Relaxed structures: I41/amd YPO4(110) on I4/mmm Ba2ZrO4(001)

3 cells of YPO4(110) on 5 of Ba2ZrO4(001), with [001] along [1-10]; the film is strained by +1.6% and −1.8% in the plane and −0.1% along its normal. The learned potential PET-MAD placed the film on the substrate, for up to three pairs of terminations. DFT then relaxed up to 6 Å on each side of the interface, with the rest of the substrate held and the rest of the film rigid, and the same atoms of each slab alone.

The interface (30 Ba, 156 O, 24 P, 24 Y and 15 Zr atoms), relaxed in r2SCAN+rVV10:
249
Lattice="4.1816 4.1816 0 -12.5449 8.3632 0 0 0 51.84" pbc="T T F"
O -4.193 4.186 6.532
O -0.012 4.186 6.532
O 4.17 4.186 6.532
O -8.375 8.367 6.532
O -4.193 8.367 6.532
Ba -2.087 2.093 6.65
Ba 2.094 2.093 6.65
Ba -6.269 6.275 6.65
Ba -2.087 6.275 6.65
Ba -6.269 10.457 6.65
Zr -0.003 0.002 8.596
O -0.007 2.093 8.602
Zr -4.185 4.184 8.596
O -2.096 4.179 8.599
Zr -0.003 4.184 8.596
O 2.086 4.179 8.599
O -8.37 6.275 8.602
O -4.188 6.275 8.602
O -0.007 6.275 8.602
O -10.459 8.36 8.599
Zr -8.366 8.366 8.596
O -6.277 8.36 8.599
Zr -4.185 8.366 8.596
O -2.096 8.36 8.599
O -8.37 10.457 8.602
Ba -2.094 2.091 10.605
Ba 2.088 2.091 10.605
Ba -6.276 6.273 10.605
Ba -2.094 6.273 10.605
Ba -6.276 10.454 10.605
O -0.005 0.008 10.746
O -4.187 4.19 10.746
O -0.006 4.19 10.746
O -8.369 8.371 10.746
O -4.187 8.371 10.746
O -2.091 2.091 13.209
O 2.091 2.091 13.209
O -6.272 6.272 13.209
O -2.091 6.272 13.209
O -6.272 10.454 13.209
Ba 0 0 13.345
Ba -4.182 4.182 13.345
Ba 0 4.182 13.345
Ba -8.363 8.363 13.345
Ba -4.182 8.363 13.345
Zr -2.091 2.091 15.328
O 0 2.091 15.328
Zr 2.091 2.091 15.328
O -6.272 4.182 15.328
O -2.091 4.182 15.328
O 2.091 4.182 15.328
O -8.363 6.272 15.328
Zr -6.272 6.272 15.328
O -4.182 6.272 15.328
Zr -2.091 6.272 15.328
O 0 6.272 15.328
O -10.454 8.363 15.328
O -6.272 8.363 15.328
O -8.363 10.454 15.328
Zr -6.272 10.454 15.328
Ba 0 0 17.31
Ba -4.182 4.182 17.31
Ba 0 4.182 17.31
Ba -8.363 8.363 17.31
Ba -4.182 8.363 17.31
O -2.091 2.091 17.447
O 2.091 2.091 17.447
O -6.272 6.272 17.447
O -2.091 6.272 17.447
O -6.272 10.454 17.447
O -4.187 8.528 19.837
O -4.125 3.974 19.853
O -8.493 8.442 19.944
O 0.138 4.185 20.015
O 4.158 4.196 20.041
Ba -6.346 6.267 20.024
Ba -2.123 2.118 20.072
Ba -2.053 6.28 20.052
Ba -10.408 10.448 20.108
Ba -6.246 10.441 20.081
O -4.191 6.264 21.696
O -6.296 8.353 21.901
Zr -4.201 4.203 22.007
O -2.061 4.165 22.019
Zr -4.212 8.322 21.977
O -2.109 8.357 21.965
O 0.028 2.101 22.133
Zr -0.001 4.2 22.094
O -8.398 6.261 22.076
Zr -8.35 8.342 22.118
Zr -12.511 8.392 22.055
O 0.002 6.263 22.153
O -10.465 8.395 22.174
O -8.333 10.505 22.19
O 2.132 4.198 22.295
Ba -2.12 2.153 23.97
O -4.207 4.525 23.968
Ba -6.289 6.183 23.972
O -4.27 8.071 23.991
O -8.187 8.332 24.133
Ba -10.345 10.409 24.097
Ba -2.277 6.331 24.196
Ba -6.28 10.367 24.154
O -0.129 4.144 24.315
O 0.285 0.335 24.743
O 0.233 6.422 26.169
O 1.247 2.568 26.544
Y -0.263 4.247 26.467
O -7.337 5.678 26.453
O -8.789 10.838 26.49
O -1.491 2.139 26.577
O -2.507 4.348 26.562
O -5.711 9.436 26.561
Y 0.188 0.507 26.963
P -2.828 2.9 26.999
P -4.389 9.58 27.331
P -9.997 10.822 27.411
Y -6.523 7.526 27.59
O -4.362 8.241 28.124
O -10.179 9.483 28.121
O 2.611 3.749 28.242
O -8.555 6.628 28.276
O -3.058 2.745 28.471
O -0.151 4.341 28.831
O -5.622 5.957 28.891
O -7.189 11.476 28.902
O -0.281 1.83 29.047
O -1.724 7.579 28.952
O -7.328 8.934 29.004
P -0.23 3.153 29.816
P -5.756 4.662 29.764
Y 1.819 5.317 29.841
Y -9.405 8.145 29.817
P -7.271 10.261 29.809
Y -3.649 6.837 29.861
O -4.464 4.762 30.606
O -8.564 10.182 30.635
O -1.484 3.175 30.709
O 1.043 3.301 30.682
O -7.035 4.698 30.655
O -6.005 10.306 30.689
O 3.348 4.59 31.419
O -2.229 6.008 31.408
O 0.323 6.123 31.392
O -7.796 7.394 31.394
O -5.235 7.53 31.384
O -10.82 8.907 31.399
P 0.451 0.485 32.251
Y 2.539 2.578 32.251
Y -3.036 3.971 32.251
P -0.943 6.061 32.251
P -6.518 7.455 32.251
Y -4.43 9.547 32.251
O 0.512 1.76 33.105
O -1.006 4.786 33.105
O -6.581 6.18 33.105
O -0.881 7.335 33.105
O -6.457 8.729 33.105
O -7.975 11.756 33.105
O -2.275 2.459 33.821
O 1.782 4.091 33.822
O -3.793 5.485 33.822
O -9.369 6.879 33.822
O -3.669 8.035 33.821
O -9.244 9.429 33.821
Y -0.246 3.275 34.674
Y -5.821 4.669 34.674
P 1.843 5.366 34.675
P -3.733 6.76 34.675
P -9.308 8.154 34.675
Y -7.215 10.244 34.674
O -1.065 1.246 35.529
O 0.566 5.306 35.525
O -5.009 6.7 35.525
O -2.458 6.821 35.529
O -10.585 8.094 35.525
O -8.034 8.215 35.529
O 1.266 2.515 36.244
O -4.309 3.909 36.244
O -1.758 4.032 36.245
O -7.333 5.425 36.245
O -5.703 9.485 36.244
O -8.727 11.001 36.245
Y 0.449 0.487 37.098
P 2.542 2.576 37.097
P -3.034 3.97 37.097
Y -0.945 6.062 37.098
Y -6.521 7.456 37.098
P -4.427 9.545 37.097
O -3.097 2.696 37.951
O 2.603 3.851 37.952
O -2.972 5.245 37.952
O -8.548 6.638 37.952
O -4.491 8.271 37.951
O -10.066 9.665 37.951
O -0.308 2 38.668
O -0.184 4.55 38.667
O -5.76 5.944 38.667
O -1.702 7.576 38.668
O -7.278 8.97 38.668
O -7.154 11.519 38.667
P -0.248 3.276 39.521
P -5.824 4.67 39.521
Y 1.845 5.366 39.521
Y -3.731 6.759 39.521
Y -9.306 8.153 39.521
P -7.217 10.245 39.521
O -1.521 3.206 40.38
O 1.024 3.345 40.382
O -4.552 4.738 40.382
O -2.914 8.781 40.38
O -8.49 10.175 40.38
O -5.946 10.314 40.382
O 3.357 4.591 41.085
O -2.219 5.985 41.085
O 0.33 6.14 41.083
O -7.794 7.379 41.085
O -5.245 7.534 41.083
O -10.821 8.928 41.083
P 0.451 0.487 41.933
P -0.943 6.062 41.933
P -6.519 7.456 41.933
Y 2.539 2.578 41.971
Y -3.036 3.972 41.971
Y -4.43 9.547 41.971
O 0.49 1.77 42.78
O -0.984 4.777 42.779
O -6.559 6.171 42.779
O -0.904 7.346 42.78
O -6.48 8.739 42.78
O -7.953 11.747 42.779
O -2.375 2.479 43.601
O 1.881 4.069 43.602
O -3.695 5.463 43.602
O -9.271 6.857 43.602
O -3.769 8.054 43.601
O -9.345 9.448 43.601
Y -0.247 3.275 44.277
Y -5.823 4.669 44.277
Y -7.217 10.244 44.277
P 1.843 5.366 44.503
P -3.733 6.76 44.503
P -9.309 8.153 44.503
O -1.064 1.427 45.306
O 0.567 5.125 45.306
O -5.009 6.519 45.306
O -2.458 7.002 45.306
O -10.584 7.912 45.306
O -8.033 8.396 45.306

The strained slab of I41/amd YPO4(110) alone (96 O, 24 P and 24 Y atoms), relaxed in r2SCAN+rVV10:
144
Lattice="4.1816 4.1816 0 -12.5449 8.3632 0 0 0 32" pbc="T T F"
O 1.272 2.374 6.595
O -4.303 3.768 6.595
O -1.754 4.246 6.595
O -7.329 5.64 6.596
O -5.697 9.343 6.595
O -8.724 11.216 6.595
P 2.547 2.613 7.401
P -3.029 4.006 7.401
P -4.423 9.582 7.401
Y 0.455 0.522 7.594
Y -0.939 6.098 7.594
Y -6.514 7.492 7.594
O -2.996 2.709 8.297
O 2.512 3.911 8.296
O -3.063 5.305 8.296
O -8.639 6.699 8.296
O -4.39 8.284 8.297
O -9.965 9.678 8.297
O -0.285 2.026 9.103
O -0.199 4.595 9.104
O -5.774 5.988 9.104
O -1.679 7.602 9.104
O -7.254 8.996 9.103
O -7.168 11.564 9.104
Y 1.85 5.401 9.921
Y -3.726 6.794 9.922
Y -9.301 8.188 9.921
P -0.242 3.31 9.953
P -5.818 4.704 9.953
P -7.211 10.28 9.953
O -1.517 3.234 10.803
O 1.033 3.386 10.803
O -4.542 4.779 10.803
O -2.911 8.809 10.803
O -8.486 10.203 10.803
O -5.936 10.355 10.803
O 3.364 4.633 11.506
O -2.212 6.027 11.506
O 0.337 6.167 11.507
O -7.787 7.421 11.506
O -5.238 7.561 11.507
O -10.814 8.955 11.507
P 0.456 0.521 12.366
Y 2.545 2.613 12.367
Y -3.031 4.007 12.367
P -0.937 6.097 12.366
P -6.513 7.49 12.366
Y -4.425 9.583 12.367
O 0.518 1.796 13.22
O -1.001 4.822 13.22
O -6.576 6.216 13.22
O -0.876 7.371 13.22
O -6.452 8.765 13.22
O -7.97 11.792 13.22
O -2.27 2.495 13.936
O 1.788 4.127 13.937
O -3.788 5.521 13.937
O -9.363 6.915 13.937
O -3.664 8.071 13.936
O -9.239 9.464 13.936
Y -0.241 3.311 14.789
Y -5.816 4.705 14.789
P 1.848 5.402 14.79
P -3.727 6.796 14.79
P -9.303 8.19 14.79
Y -7.21 10.28 14.789
O -1.059 1.282 15.644
O 0.572 5.342 15.64
O -5.004 6.736 15.64
O -2.453 6.857 15.644
O -10.58 8.13 15.64
O -8.029 8.251 15.644
O 1.272 2.551 16.36
O -4.304 3.945 16.36
O -1.753 4.067 16.361
O -7.328 5.461 16.361
O -5.698 9.521 16.36
O -8.722 11.037 16.361
Y 0.454 0.523 17.213
P 2.547 2.612 17.213
P -3.028 4.006 17.213
Y -0.94 6.098 17.213
Y -6.516 7.492 17.213
P -4.422 9.581 17.213
O -3.091 2.732 18.067
O 2.609 3.887 18.067
O -2.967 5.28 18.067
O -8.543 6.674 18.067
O -4.485 8.307 18.067
O -10.061 9.701 18.067
O -0.303 2.036 18.783
O -0.179 4.586 18.782
O -5.754 5.98 18.782
O -1.697 7.612 18.783
O -7.272 9.006 18.783
O -7.148 11.555 18.782
P -0.243 3.312 19.636
P -5.818 4.705 19.636
Y 1.85 5.402 19.636
Y -3.725 6.795 19.636
Y -9.301 8.189 19.636
P -7.212 10.281 19.636
O -1.515 3.242 20.495
O 1.029 3.381 20.498
O -4.547 4.774 20.498
O -2.909 8.817 20.495
O -8.485 10.211 20.495
O -5.941 10.35 20.498
O 3.362 4.627 21.201
O -2.213 6.021 21.201
O 0.336 6.176 21.199
O -7.789 7.415 21.201
O -5.24 7.57 21.199
O -10.815 8.964 21.199
P 0.456 0.522 22.048
P -0.938 6.098 22.048
P -6.513 7.492 22.048
Y 2.545 2.614 22.086
Y -3.031 4.008 22.086
Y -4.425 9.583 22.086
O 0.495 1.806 22.895
O -0.979 4.813 22.894
O -6.554 6.207 22.894
O -0.899 7.381 22.895
O -6.474 8.775 22.895
O -7.948 11.783 22.894
O -2.37 2.515 23.717
O 1.886 4.105 23.717
O -3.69 5.499 23.717
O -9.265 6.893 23.717
O -3.764 8.09 23.717
O -9.339 9.484 23.717
Y -0.242 3.311 24.393
Y -5.818 4.705 24.393
Y -7.211 10.28 24.393
P 1.848 5.402 24.618
P -3.728 6.795 24.618
P -9.303 8.189 24.618
O -1.059 1.463 25.422
O 0.572 5.161 25.421
O -5.004 6.554 25.421
O -2.453 7.038 25.422
O -10.579 7.948 25.421
O -8.028 8.432 25.422
